Relaxed structures from a DFT study of a vacancy of Si in HfSiO4 (I41/amd)

They can include metastable forms and reference structures, such as a clean host or a free molecule. Learned potentials proposed many of the starting structures, and made any amorphous part.

A periodic cell (Hf30O120Si29, charge -4), relaxed in DD-r2SCAN (26.9% exact exchange):
179
Lattice="9.8282 3.2761 8.9057 3.2761 -9.8282 -8.9057 -3.2761 9.8282 -8.9057" pbc="T T T"
O -0.019 1.222 -15.849
O 1.172 -3.297 -14.429
O 1.185 0.003 -13.757
Hf 3.271 -0.094 -13.38
Si -0.006 3.275 -13.391
O 3.276 -1.974 -12.999
O 3.292 2.073 -12.946
O -0.012 2.075 -12.289
O 0 4.478 -12.288
Hf 0.008 0.003 -11.874
Si 3.282 3.263 -11.879
O 2.074 -6.173 -11.555
O -2.073 6.56 -11.457
O 2.053 0.029 -11.442
O 4.496 0.022 -11.448
Si 3.276 -4.914 -11.132
O 2.072 3.268 -10.806
O 4.488 3.267 -10.803
O 2.075 -3.654 -10.707
O 4.477 -3.656 -10.708
Si 3.276 -0.02 -10.407
Hf -0.01 3.286 -10.4
Hf 6.569 3.282 -10.387
O 6.528 -1.212 -9.976
O -0.011 1.214 -9.961
O 6.552 1.204 -9.969
O -0.001 5.35 -9.975
O 3.274 -5.287 -9.389
O 3.275 -7.854 -9.264
O 3.279 -1.222 -9.338
O 3.276 1.191 -9.329
O 3.298 5.332 -9.339
Hf 3.28 -9.734 -8.883
Hf 3.277 -3.309 -8.898
Si 0.001 -0.004 -8.906
Si 6.553 -0.009 -8.906
Hf 3.271 3.266 -8.917
Si 0.005 6.553 -8.872
O 1.202 3.289 -8.491
O 5.337 3.281 -8.488
O 7.74 3.263 -8.484
O 1.2 -3.208 -8.441
O 5.352 -3.221 -8.439
O -1.237 6.546 -7.872
O 1.253 6.542 -7.88
Hf 3.275 -6.599 -7.761
O 5.379 -6.532 -7.834
O 1.208 -0.007 -7.837
O 5.345 -0.006 -7.837
O 7.756 -0.013 -7.836
Si 6.568 -3.27 -7.4
Hf 3.277 -0.023 -7.434
Si -0.009 3.305 -7.414
Si 6.543 3.276 -7.416
Hf 3.25 6.544 -7.417
O 3.275 -4.489 -7.024
O 3.283 -2.051 -6.958
O 3.295 2.051 -7.032
O 9.823 2.066 -6.976
O 3.286 4.465 -7.016
O -0.008 2.051 -6.399
O 6.536 2.065 -6.354
O 0.018 8.606 -6.414
O 6.571 -4.484 -6.341
O 6.57 -2.064 -6.329
O 0 4.488 -6.333
O 6.547 4.48 -6.347
Si 3.29 3.251 -5.955
Hf 6.517 -6.574 -5.926
Si 3.284 -3.305 -5.943
Hf -0.002 0.023 -5.924
Hf 6.56 0.001 -5.931
Si 9.811 3.278 -5.919
Hf 6.577 6.56 -5.94
Hf 0 6.598 -5.596
O 4.512 -6.546 -5.486
O 2.067 0.006 -5.52
O 4.485 0.016 -5.515
O 8.602 0.031 -5.506
O 2.108 6.528 -5.525
O 4.502 6.581 -5.513
O 8.574 6.562 -5.477
O 2.073 -3.29 -4.866
O 4.489 -3.297 -4.863
O 8.618 -3.277 -4.884
O 2.075 3.208 -4.917
O 4.488 3.263 -4.888
O 2.087 9.841 -4.874
O 8.601 3.254 -4.848
Si 3.274 0.004 -4.451
Hf -0.002 3.309 -4.459
Hf 6.576 -3.283 -4.436
Si 9.816 0.008 -4.443
Hf 6.529 3.28 -4.434
Si 3.295 6.554 -4.445
O 6.566 -5.337 -4.015
O 6.552 -1.204 -4.03
O -0.003 1.222 -4.019
O 6.557 1.207 -4.031
O 0.001 5.287 -3.969
O 6.532 5.346 -4.027
O 6.53 7.772 -4.018
O 9.851 -5.34 -3.381
O 3.286 -1.214 -3.396
O 9.76 -1.206 -3.398
O 3.25 1.206 -3.383
O 9.861 1.206 -3.367
O 3.345 5.341 -3.399
O 3.245 7.758 -3.374
Hf 3.285 -3.286 -2.957
Hf 9.944 -3.244 -2.969
Si -0.001 0.02 -2.951
Si 6.571 0.001 -2.959
Hf 3.157 3.302 -2.966
Si 6.524 6.554 -2.961
Hf 3.259 9.822 -2.971
O 7.776 -3.274 -2.562
O 5.332 3.269 -2.56
O 1.201 3.654 -2.65
O 5.339 9.837 -2.554
O 5.356 -3.275 -2.545
O 7.756 3.276 -2.541
O 1.222 -0.029 -1.915
O 5.348 0 -1.911
O 7.771 0.007 -1.892
O 5.327 6.549 -1.89
O 7.748 6.551 -1.907
Si 6.58 -3.279 -1.49
Hf 3.267 -0.003 -1.484
Hf 9.947 -0.026 -1.485
Si 6.532 3.275 -1.492
Hf 3.159 6.52 -1.482
Si 6.545 9.841 -1.478
O 9.858 -4.482 -1.078
O 3.287 -2.075 -1.068
O 9.759 -2.066 -1.053
O 3.243 2.07 -1.085
O 9.853 2.07 -1.069
O 3.343 4.482 -1.053
O 6.571 -2.07 -0.424
O 6.547 2.069 -0.42
O 6.552 4.48 -0.421
O 6.538 8.612 -0.437
O 6.535 11.031 -0.411
Si 9.809 -3.279 -0.007
Hf 6.575 -0.005 -0.017
Si 3.287 3.268 -0.009
Hf 6.527 6.559 -0.015
O 2.09 -0.004 0.399
O 4.503 0.022 0.396
O 8.615 0.013 0.436
O 4.485 6.553 0.432
O 8.614 6.572 0.411
O 8.601 -3.305 1.061
O 10.995 -3.252 1.073
O 4.501 3.245 1.055
O 8.619 3.26 1.063
Si 3.293 -0.002 1.467
Si 9.813 0.025 1.503
Hf 6.544 3.275 1.479
Hf 6.587 9.85 1.474
O 6.556 -1.205 1.895
O 6.567 1.211 1.902
O 6.533 5.34 1.877
O 6.532 7.76 1.889
O 3.281 1.21 2.524
O 9.817 -1.189 2.565
O 9.808 1.225 2.58
Si 6.536 6.546 2.948
Si 6.56 0 2.964
O 5.347 3.289 3.384
O 7.758 3.282 3.385
O 7.766 -0.005 4.036
O 7.751 6.496 3.988
Hf 9.832 0.009 4.465
Si 6.55 3.285 4.455
O 9.827 2.085 4.877
O 6.551 2.072 5.517
O 8.607 3.253 6.997

A periodic cell (Hf30O120Si29, net moment 2 μB), relaxed in r2SCAN:
179
Lattice="9.8719 3.2906 8.956 3.2906 -9.8719 -8.956 -3.2906 9.8719 -8.956" pbc="T T T"
O 0.006 1.213 -16.006
Si 0.01 0.006 -14.92
O 1.23 -3.268 -14.494
O 1.219 0.012 -13.838
Hf 3.304 0.019 -13.429
Si -0.007 3.3 -13.442
O 3.294 -2.064 -13.015
O 3.301 2.079 -13.01
O -0.009 2.09 -12.353
O -0.007 4.512 -12.36
Si 3.29 -3.276 -11.938
Hf 0 0.031 -11.926
Si 3.318 3.296 -11.942
O 2.067 0.016 -11.503
O 4.501 -0.005 -11.513
O -2.074 6.589 -11.513
O 2.071 -3.276 -10.862
O 4.502 -3.287 -10.863
O 2.091 3.283 -10.868
O 4.522 3.358 -10.857
Si 3.287 -6.576 -10.454
Si 3.292 0.006 -10.441
Hf 6.582 3.115 -10.422
Hf 0.008 3.3 -10.449
O 6.593 -1.256 -10.01
O -0.027 1.228 -10.003
O 0.009 5.371 -10.031
O 6.59 1.155 -9.885
O 3.305 -7.793 -9.384
O 3.278 -5.36 -9.382
O 3.287 -1.208 -9.361
O 3.32 1.22 -9.362
O 3.276 5.377 -9.378
Hf 3.29 -9.863 -8.953
Hf 3.301 -3.288 -8.953
Hf 3.297 3.306 -8.958
Si 0.006 6.584 -8.952
Si 6.598 -0.101 -8.892
O 1.215 -3.278 -8.535
O 5.366 -3.285 -8.532
O 1.221 3.297 -8.536
O 5.363 3.27 -8.513
O 7.808 3.271 -8.514
O 5.34 -6.572 -7.895
O 1.219 0.015 -7.871
O -1.206 6.58 -7.873
O 1.222 6.585 -7.878
O 5.377 -0.079 -7.831
O 7.814 -0.073 -7.826
Hf 3.29 -6.583 -7.464
Si 6.586 -3.298 -7.464
Hf 3.315 0.001 -7.466
Si 0.004 3.3 -7.462
Si 6.586 3.267 -7.45
Hf 3.3 6.593 -7.471
O 3.292 4.51 -7.052
O 3.271 -4.502 -7.05
O 3.283 -2.072 -7.039
O 3.292 2.072 -7.041
O 9.886 2.075 -7.032
O 6.566 -4.505 -6.387
O 6.61 -2.096 -6.365
O 0.007 2.083 -6.382
O 6.589 2.052 -6.375
O -0.003 4.509 -6.377
O 6.584 4.485 -6.379
O 0.007 8.66 -6.389
Hf 6.623 -6.58 -5.973
Si 3.279 -3.292 -5.968
Hf 0.099 0.004 -5.962
Si 3.3 3.295 -5.978
Hf 0.019 6.597 -5.966
Hf 6.582 6.564 -5.999
Hf 6.597 -0.016 -5.938
O 4.491 -6.574 -5.557
O 2.108 0 -5.553
O 2.087 6.59 -5.561
O 4.514 6.593 -5.582
O 8.645 6.583 -5.565
O 4.524 -0.005 -5.538
O 8.671 0.027 -5.523
O 2.067 -3.286 -4.889
O 4.497 -3.29 -4.894
O 2.082 3.295 -4.902
O 4.512 3.289 -4.901
O 8.663 3.298 -4.89
O 2.075 9.903 -4.894
O 8.687 -3.35 -4.848
Hf 6.567 -3.305 -4.482
Si 3.318 0 -4.465
Si 9.891 0.066 -4.47
Hf 0.019 3.306 -4.479
Hf 6.587 3.289 -4.474
Si 3.306 6.607 -4.486
O 6.593 -5.359 -4.058
O 0.007 1.218 -4.074
O -0.005 5.378 -4.057
O 6.582 5.369 -4.07
O 6.583 7.796 -4.069
O 6.601 -1.22 -4.048
O 6.588 1.213 -4.043
O 3.294 -1.215 -3.397
O 9.884 -1.155 -3.385
O 3.293 1.218 -3.405
O 9.885 1.252 -3.374
O 3.305 5.372 -3.429
O 3.305 7.807 -3.407
Hf 3.287 -3.291 -2.981
Hf 9.873 -3.122 -2.996
Si 6.588 -0.003 -2.97
Hf 3.29 3.302 -3
Si 6.588 6.583 -2.991
Hf 3.29 9.987 -2.969
O 5.371 -3.284 -2.574
O 7.804 -3.272 -2.57
O 11.94 -3.283 -2.578
O 1.202 3.299 -2.587
O 5.36 3.294 -2.572
O 7.793 3.3 -2.57
O 5.375 9.871 -2.555
O 1.204 -0.015 -1.917
O 5.367 -0.006 -1.905
O 7.808 -0.002 -1.899
O 5.377 6.579 -1.91
O 7.802 6.589 -1.912
Si 6.583 -3.28 -1.495
Hf 3.284 0.002 -1.492
Hf 9.875 0.044 -1.451
Si 6.575 3.295 -1.497
Hf 3.298 6.591 -1.522
Si 6.583 9.874 -1.479
O 9.875 -4.532 -1.266
O 3.294 -2.075 -1.072
O 9.878 -2.083 -1.083
O 3.239 2.075 -1.106
O 3.249 4.509 -1.11
O 9.847 2.098 -1.041
O 6.586 -2.067 -0.414
O 6.577 2.073 -0.434
O 6.577 4.513 -0.428
O 6.593 8.66 -0.399
O 6.568 11.09 -0.404
Si 9.875 -3.375 -0.078
Hf 6.581 0.011 0.012
Si 3.234 3.293 -0.038
Si 9.84 3.31 0.04
Hf 6.586 6.581 -0.001
O 2.076 -0.006 0.411
O 4.503 0.015 0.416
O 8.665 0.004 0.422
O 4.514 6.565 0.421
O 8.663 6.601 0.419
O 8.665 -3.365 1.012
O 11.081 -3.369 1.017
O 4.478 3.279 0.982
O 8.652 3.292 1.154
Si 3.288 0.004 1.493
Si 9.875 0 1.503
Hf 6.487 3.295 1.484
Hf 6.595 9.873 1.509
O 6.588 -1.196 1.921
O 6.613 1.228 1.898
O 6.62 5.375 1.895
O 6.58 7.799 1.951
O 9.87 -1.228 2.556
O 3.273 1.215 2.565
O 9.881 1.217 2.578
Si 6.584 0.034 2.997
Si 6.586 6.558 2.992
O 5.322 3.319 3.215
O 7.774 3.393 3.416
O 7.803 0.043 4.067
O 7.786 6.559 4.098
O 7.048 3.836 4.367
Hf 9.86 -0.006 4.493
O 9.856 2.092 4.883
O 6.569 2.087 5.789
Si 9.853 3.299 5.972
O 8.644 3.354 7.046

A periodic cell (Hf30O120Si29, charge -1, net moment 1 μB), relaxed in r2SCAN:
179
Lattice="9.8719 3.2906 8.956 3.2906 -9.8719 -8.956 -3.2906 9.8719 -8.956" pbc="T T T"
O 0 1.208 -16.008
Si 0.006 0.004 -14.92
O 1.229 -3.27 -14.495
O 1.213 0.006 -13.838
Hf 3.299 0.025 -13.433
Si -0.001 3.294 -13.448
O 3.29 -2.063 -13.018
O 3.291 2.07 -13.007
O -0.01 2.086 -12.353
O -0.004 4.508 -12.364
Si 3.316 3.296 -11.955
Si 3.29 -3.275 -11.942
O 2.056 0.01 -11.5
O 4.493 -0.008 -11.513
O -2.073 6.591 -11.517
O 2.069 -3.275 -10.868
O 4.5 -3.284 -10.866
O 2.091 3.28 -10.873
O 4.518 3.354 -10.865
Si 3.289 -6.576 -10.46
Hf 6.589 3.106 -10.464
Hf 0.008 3.295 -10.452
Si 3.283 0.003 -10.442
O 6.584 -1.255 -10.01
O -0.044 1.223 -9.999
O 0.009 5.369 -10.036
O 6.587 1.158 -9.883
O 3.31 -7.794 -9.392
O 3.265 -5.358 -9.391
O 3.281 -1.211 -9.363
O 3.313 1.218 -9.365
O 3.275 5.379 -9.387
Hf 3.299 -3.291 -8.957
Hf 3.304 3.305 -8.97
Si 0.007 6.582 -8.957
Si 6.59 -0.099 -8.892
O 1.214 -3.28 -8.54
O 5.362 -3.29 -8.535
O 1.224 3.297 -8.545
O 5.362 3.271 -8.522
O 7.809 3.267 -8.519
O 5.326 -6.569 -7.923
O 1.21 0.012 -7.881
O -1.205 6.579 -7.878
O 1.224 6.586 -7.886
O 5.369 -0.077 -7.832
O 7.809 -0.072 -7.829
Hf 3.3 -6.587 -7.461
Si 6.585 -3.295 -7.471
Hf 3.298 -0.001 -7.464
Si 0.011 3.305 -7.467
Si 6.586 3.264 -7.46
Hf 3.302 6.596 -7.481
O 3.265 -4.504 -7.054
O 3.299 4.512 -7.06
O 3.283 -2.078 -7.044
O 3.293 2.073 -7.044
O 9.882 2.072 -7.031
O 6.576 -4.498 -6.392
O 6.605 -2.092 -6.373
O 0.021 2.096 -6.383
O 6.588 2.051 -6.38
O 0.014 4.519 -6.389
O 6.583 4.482 -6.384
O 0.004 8.653 -6.396
Hf 6.683 -6.586 -6
Si 3.278 -3.295 -5.972
Hf 0.064 0.006 -5.965
Si 3.306 3.298 -5.984
Hf 0.019 6.595 -5.968
Hf 6.585 6.559 -6.005
Hf 6.592 -0.016 -5.941
O 4.485 -6.581 -5.569
O 2.11 -0.013 -5.567
O 2.088 6.59 -5.567
O 4.516 6.593 -5.589
O 8.639 6.578 -5.562
O 4.524 -0.005 -5.539
O 8.669 0.025 -5.524
O 2.068 -3.291 -4.891
O 4.497 -3.29 -4.899
O 8.689 -3.322 -4.852
O 2.092 3.311 -4.907
O 4.517 3.287 -4.906
O 8.659 3.296 -4.889
O 2.07 9.89 -4.895
Hf 6.572 -3.312 -4.489
Si 3.309 -0.003 -4.474
Si 9.889 0.057 -4.47
Hf 0.029 3.301 -4.486
Hf 6.585 3.288 -4.466
Si 3.308 6.607 -4.493
O 6.58 -5.352 -4.057
O 6.598 -1.221 -4.052
O 0.124 1.231 -4.069
O 0.002 5.38 -4.061
O 6.58 5.369 -4.072
O 6.584 7.797 -4.072
O 6.587 1.211 -4.044
O 3.291 -1.218 -3.402
O 9.882 -1.162 -3.384
O 3.292 1.216 -3.414
O 9.881 1.246 -3.375
O 3.312 5.371 -3.439
O 3.302 7.802 -3.41
Hf 3.289 -3.293 -2.987
Hf 9.882 -3.147 -3.014
Si 6.585 -0.006 -2.972
Hf 3.293 3.302 -3.006
Hf 9.86 3.317 -2.964
Si 6.589 6.585 -2.995
Hf 3.285 9.995 -2.968
O 5.371 -3.278 -2.577
O 7.808 -3.274 -2.575
O 11.948 -3.299 -2.591
O 1.208 3.318 -2.588
O 5.36 3.295 -2.565
O 7.783 3.299 -2.562
O 5.374 9.871 -2.555
O 1.208 -0.031 -1.917
O 5.363 -0.01 -1.911
O 7.806 -0.007 -1.904
O 5.376 6.583 -1.918
O 7.805 6.592 -1.918
Si 6.586 -3.275 -1.501
Hf 3.28 0.002 -1.499
Hf 9.872 0.036 -1.456
Si 6.569 3.295 -1.47
Hf 3.298 6.593 -1.531
Si 6.584 9.871 -1.482
O 9.88 -4.539 -1.277
O 3.294 -2.077 -1.077
O 9.887 -2.093 -1.094
O 3.231 2.075 -1.119
O 3.239 4.515 -1.129
O 9.83 2.092 -1.039
O 6.589 -2.064 -0.42
O 6.573 2.061 -0.431
O 6.577 4.526 -0.425
O 6.594 8.658 -0.406
O 6.569 11.085 -0.403
Si 9.881 -3.383 -0.087
Si 3.225 3.3 -0.056
Hf 13.159 -6.574 -0.005
Hf 6.581 0.029 0.014
Si 9.815 3.304 0.049
Hf 6.584 6.569 -0.003
O 2.074 -0.012 0.406
O 4.502 0.013 0.413
O 8.666 -0.01 0.418
O 4.507 6.574 0.408
O 8.665 6.606 0.419
O 4.469 3.299 0.949
O 8.667 -3.369 1.001
O 11.084 -3.377 1.012
O 8.642 3.285 1.175
Si 3.285 -0.003 1.487
Si 9.875 -0.006 1.5
Hf 6.592 9.874 1.502
Hf 6.441 3.307 1.625
O 6.584 -1.203 1.92
O 6.629 1.217 1.912
O 6.598 5.405 1.896
O 6.572 7.817 1.94
O 9.873 -1.237 2.549
O 3.263 1.204 2.559
O 9.88 1.206 2.58
Si 6.584 0.022 3.002
Si 6.589 6.585 2.991
O 5.296 3.282 3.235
O 7.827 3.541 3.459
O 7.803 0.018 4.07
O 7.802 6.634 4.076
Hf 9.856 0 4.491
O 7.41 4.066 4.598
O 9.843 2.094 4.884
O 6.568 2.072 5.774
Si 9.857 3.31 5.962
O 8.664 3.351 7.06

A periodic cell (Hf30O120Si29, charge -4), relaxed in r2SCAN:
179
Lattice="9.8719 3.2906 8.956 3.2906 -9.8719 -8.956 -3.2906 9.8719 -8.956" pbc="T T T"
O -0.019 1.23 -15.942
O 1.179 -3.311 -14.512
O 1.193 0.003 -13.834
Hf 3.286 -0.098 -13.456
Si -0.006 3.29 -13.466
O 3.291 -1.988 -13.069
O 3.307 2.079 -13.021
O -0.011 2.082 -12.357
O 0 4.5 -12.355
Hf 0.009 0.003 -11.941
Si 3.297 3.277 -11.946
O 2.082 -6.204 -11.618
O 2.061 0.027 -11.51
O 4.518 0.02 -11.516
O -2.08 6.589 -11.524
Si 3.29 -4.936 -11.194
O 2.079 3.282 -10.865
O 4.51 3.282 -10.863
O 2.083 -3.666 -10.77
O 4.498 -3.668 -10.771
Si 3.29 -0.021 -10.466
Hf -0.01 3.3 -10.459
Hf 6.598 3.296 -10.445
O 6.556 -1.219 -10.034
O -0.01 1.222 -10.02
O 6.581 1.212 -10.027
O -0.001 5.371 -10.034
O 3.289 -5.309 -9.439
O 3.293 -1.231 -9.391
O 3.291 1.198 -9.38
O 3.312 5.354 -9.39
O 3.29 -7.885 -9.32
Si 0.002 -0.004 -8.957
Si 6.582 -0.009 -8.956
Hf 3.286 3.281 -8.968
Hf 3.294 -9.775 -8.933
Hf 3.292 -3.323 -8.943
Si 0.005 6.582 -8.923
O 1.207 -3.223 -8.49
O 5.374 -3.236 -8.49
O 1.21 3.304 -8.541
O 5.36 3.296 -8.538
O 7.777 3.279 -8.533
O 5.401 -6.562 -7.877
O 1.216 -0.007 -7.88
O 5.366 -0.006 -7.879
O 7.792 -0.013 -7.878
O -1.245 6.575 -7.914
O 1.261 6.571 -7.923
Hf 3.29 -6.629 -7.805
Hf 3.292 -0.023 -7.476
Si -0.009 3.32 -7.457
Si 6.572 3.291 -7.458
Hf 3.264 6.573 -7.46
Si 6.597 -3.285 -7.442
O 3.29 -4.51 -7.066
O 3.31 2.058 -7.074
O 3.3 4.487 -7.058
O 3.297 -2.058 -6.999
O 9.866 2.073 -7.018
O 6.599 -4.507 -6.375
O 6.598 -2.071 -6.363
O -0.008 2.057 -6.434
O 6.566 2.072 -6.388
O 0 4.51 -6.367
O 6.577 4.503 -6.381
O 0.018 8.642 -6.447
Hf 6.545 -6.604 -5.958
Si 3.298 -3.32 -5.976
Hf -0.003 0.023 -5.957
Hf 6.589 0.001 -5.964
Si 3.305 3.266 -5.989
Si 9.855 3.292 -5.953
Hf 6.607 6.589 -5.973
O 2.073 0.007 -5.553
Hf 0 6.629 -5.628
O 2.115 6.558 -5.557
O 4.534 -6.575 -5.519
O 4.506 0.017 -5.547
O 8.638 0.03 -5.539
O 4.525 6.609 -5.546
O 8.61 6.591 -5.51
O 2.08 -3.305 -4.892
O 4.511 -3.311 -4.888
O 8.654 -3.292 -4.91
O 2.082 3.223 -4.943
O 4.511 3.278 -4.914
O 8.637 3.269 -4.874
O 2.094 9.883 -4.9
Hf 6.605 -3.298 -4.461
Si 3.287 0.004 -4.476
Si 9.859 0.008 -4.468
Hf -0.002 3.323 -4.49
Hf 6.558 3.295 -4.459
Si 3.31 6.583 -4.47
O 6.579 -1.211 -4.055
O 6.585 1.214 -4.056
O 6.562 5.367 -4.052
O 6.595 -5.358 -4.039
O -0.004 1.231 -4.042
O 0.001 5.309 -3.994
O 6.559 7.808 -4.043
O 9.896 -5.362 -3.399
O 3.3 -1.222 -3.413
O 9.804 -1.213 -3.415
O 3.263 1.214 -3.4
O 9.905 1.213 -3.384
O 3.359 5.363 -3.416
O 3.259 7.794 -3.391
Hf 3.299 -3.301 -2.974
Hf 9.989 -3.259 -2.986
Si -0.001 0.021 -2.967
Si 6.6 0 -2.976
Hf 3.17 3.316 -2.983
Si 6.553 6.583 -2.978
Hf 3.273 9.866 -2.988
O 1.207 3.666 -2.663
O 5.376 -3.29 -2.56
O 7.812 -3.287 -2.579
O 5.355 3.285 -2.577
O 7.793 3.29 -2.557
O 5.361 9.881 -2.57
O 1.229 -0.027 -1.923
O 5.368 0 -1.92
O 7.807 0.006 -1.9
O 5.349 6.577 -1.898
O 7.785 6.58 -1.917
Si 6.609 -3.293 -1.499
Hf 3.281 -0.003 -1.492
Hf 9.992 -0.025 -1.494
Si 6.562 3.29 -1.501
Hf 3.172 6.55 -1.49
Si 6.574 9.885 -1.486
O 9.903 -4.504 -1.086
O 3.301 -2.082 -1.076
O 9.803 -2.073 -1.061
O 3.256 2.077 -1.093
O 9.898 2.077 -1.077
O 3.357 4.503 -1.061
O 6.6 -2.077 -0.425
O 6.576 2.076 -0.421
O 6.582 4.502 -0.422
O 6.567 8.648 -0.438
O 6.564 11.083 -0.412
Si 9.851 -3.293 -0.007
Hf 6.604 -0.005 -0.018
Si 3.303 3.283 -0.009
Hf 6.556 6.588 -0.016
O 2.096 -0.003 0.401
O 4.524 0.021 0.397
O 8.651 0.013 0.437
O 4.508 6.582 0.433
O 8.651 6.602 0.411
O 8.637 -3.319 1.069
O 11.047 -3.267 1.08
O 4.524 3.26 1.062
O 8.656 3.274 1.071
Si 3.307 -0.002 1.476
Si 9.857 0.025 1.512
Hf 6.573 3.29 1.488
Hf 6.616 9.894 1.481
O 6.585 -1.212 1.904
O 6.596 1.218 1.911
O 6.563 5.362 1.886
O 6.562 7.797 1.898
O 3.295 1.217 2.541
O 9.861 -1.197 2.581
O 9.852 1.233 2.597
Si 6.589 0 2.981
Si 6.564 6.575 2.965
O 5.369 3.303 3.401
O 7.795 3.296 3.402
O 7.787 6.526 4.013
O 7.802 -0.005 4.061
Hf 9.876 0.009 4.491
Si 6.579 3.299 4.48
O 9.871 2.092 4.904
O 6.58 2.079 5.55
O 8.644 3.27 7.039

A periodic cell (Hf30O120Si29, net moment 2 μB), relaxed in HSEsol:
179
Lattice="9.8199 3.2733 8.8908 3.2733 -9.8199 -8.8908 -3.2733 9.8199 -8.8908" pbc="T T T"
O -0.001 1.2 -15.896
Si 0.008 0.005 -14.808
O 1.225 -3.249 -14.393
O 1.209 0.011 -13.73
Hf 3.283 0.024 -13.336
Si 0.003 3.277 -13.347
O 3.273 -2.052 -12.928
O 3.292 2.065 -12.92
O -0.009 2.078 -12.252
O -0.005 4.483 -12.266
Si 3.27 -3.253 -11.853
Si 3.302 3.277 -11.861
Hf -0.011 0.034 -11.828
O 2.046 0.016 -11.417
O 4.471 -0.008 -11.437
O -2.064 6.554 -11.437
O 2.059 -3.253 -10.779
O 4.475 -3.265 -10.782
O 2.081 3.259 -10.787
O 4.493 3.34 -10.768
Si 3.261 -6.544 -10.381
Si 3.269 0.004 -10.368
Hf 0.007 3.279 -10.373
Hf 6.542 3.092 -10.343
O 0.009 5.34 -9.965
O 6.561 -1.251 -9.947
O -0.064 1.219 -9.912
O 6.56 1.143 -9.814
O 3.283 -7.756 -9.318
O 3.248 -5.333 -9.315
O 3.268 -1.202 -9.29
O 3.304 1.209 -9.291
O 3.256 5.35 -9.309
Hf 3.274 -9.812 -8.885
Hf 3.284 -3.274 -8.89
Hf 3.279 3.288 -8.899
Si 0.006 6.546 -8.89
Si 6.569 -0.108 -8.829
O 1.208 -3.255 -8.477
O 5.34 -3.269 -8.48
O 5.334 3.247 -8.454
O 7.766 3.249 -8.461
O 1.211 3.271 -8.478
O 5.287 -6.538 -7.851
O 5.355 -0.085 -7.772
O 7.777 -0.08 -7.764
O 1.2 0.015 -7.811
O -1.198 6.541 -7.813
O 1.215 6.548 -7.82
Hf 3.272 -6.551 -7.401
Si 6.554 -3.284 -7.416
Hf 3.309 -0.002 -7.425
Si 6.553 3.245 -7.397
Si 0.003 3.279 -7.408
Hf 3.282 6.561 -7.421
O 3.249 -4.477 -7.007
O 3.267 -2.063 -6.995
O 3.272 2.058 -7
O 9.834 2.063 -6.984
O 3.273 4.485 -7.012
O 6.539 -4.482 -6.343
O 6.58 -2.089 -6.32
O 6.559 2.038 -6.326
O -0.001 2.069 -6.326
O 0.001 4.482 -6.328
O 6.55 4.457 -6.331
O 0.008 8.612 -6.343
Hf 6.649 -6.552 -5.951
Hf 6.55 6.525 -5.959
Si 3.263 -3.276 -5.928
Hf 0.152 0.001 -5.923
Hf 6.572 -0.022 -5.897
Si 3.282 3.277 -5.943
Hf 0.021 6.563 -5.926
O 4.491 6.564 -5.553
O 4.469 -6.547 -5.526
O 2.123 -0.008 -5.532
O 4.514 -0.009 -5.509
O 8.633 0.031 -5.487
O 8.599 6.544 -5.524
O 2.078 6.559 -5.531
O 2.059 -3.269 -4.85
O 4.474 -3.275 -4.858
O 2.071 3.278 -4.87
O 4.486 3.269 -4.871
O 2.065 9.851 -4.856
O 8.646 -3.331 -4.809
O 8.617 3.279 -4.846
Hf 6.534 -3.296 -4.456
Si 3.291 6.579 -4.46
Si 3.321 -0.006 -4.437
Si 9.843 0.075 -4.435
Hf 0.02 3.297 -4.446
Hf 6.549 3.268 -4.443
O 6.566 -5.33 -4.032
O 6.575 -1.217 -4.026
O 0.046 1.209 -4.049
O 6.557 1.201 -4.019
O 6.545 5.339 -4.049
O -0.007 5.354 -4.033
O 6.549 7.751 -4.046
O 3.282 -1.212 -3.373
O 9.833 -1.138 -3.353
O 3.281 1.207 -3.388
O 3.29 5.348 -3.413
O 3.287 7.77 -3.383
O 9.834 1.251 -3.337
Hf 3.272 -3.28 -2.963
Hf 9.816 -3.093 -2.972
Si 0.003 0.007 -2.959
Si 6.558 -0.008 -2.951
Hf 3.264 3.285 -2.995
Si 6.553 6.545 -2.973
Hf 3.268 9.945 -2.947
O 5.344 -3.267 -2.564
O 7.763 -3.251 -2.556
O 11.872 -3.274 -2.57
O 1.183 3.286 -2.581
O 5.32 3.276 -2.565
O 7.737 3.283 -2.557
O 5.348 9.825 -2.545
O 1.208 -0.028 -1.892
O 5.341 -0.014 -1.893
O 7.767 -0.006 -1.879
O 5.349 6.544 -1.897
O 7.758 6.553 -1.894
Si 6.547 -3.262 -1.487
Hf 3.274 -0.002 -1.485
Si 6.524 3.277 -1.489
Hf 3.279 6.556 -1.522
Si 6.548 9.821 -1.47
Hf 9.822 0.049 -1.436
O 9.822 -4.507 -1.267
O 3.277 -2.069 -1.072
O 9.826 -2.07 -1.077
O 3.185 2.062 -1.13
O 3.193 4.487 -1.136
O 9.755 2.091 -1.015
O 6.551 -2.057 -0.409
O 6.523 2.057 -0.437
O 6.526 4.491 -0.428
O 6.559 8.614 -0.396
O 6.533 11.029 -0.395
Si 9.823 -3.36 -0.079
Si 3.164 3.277 -0.075
Hf 6.55 0.011 0.01
Hf 6.553 6.543 -0.007
Si 9.742 3.294 0.07
O 2.067 -0.011 0.401
O 4.479 0.019 0.403
O 8.62 0 0.419
O 4.491 6.521 0.406
O 8.616 6.571 0.413
O 4.415 3.268 0.91
O 8.619 -3.351 1.005
O 11.019 -3.355 1.015
O 8.586 3.277 1.222
Si 3.271 0.001 1.477
Si 9.825 0 1.494
Hf 6.355 3.273 1.471
Hf 6.563 9.821 1.496
O 6.55 -1.184 1.899
O 6.595 1.226 1.881
O 6.608 5.333 1.891
O 6.539 7.753 1.923
O 9.821 -1.22 2.544
O 3.256 1.202 2.544
O 9.834 1.211 2.567
Si 6.55 0.037 2.974
Si 6.552 6.527 2.966
O 5.306 3.289 3.151
O 7.735 3.401 3.666
O 7.763 0.048 4.04
O 7.747 6.54 4.067
Hf 9.809 -0.013 4.461
O 7.204 3.981 4.554
O 9.816 2.088 4.835
O 6.524 2.083 5.75
O 8.605 3.337 6.987
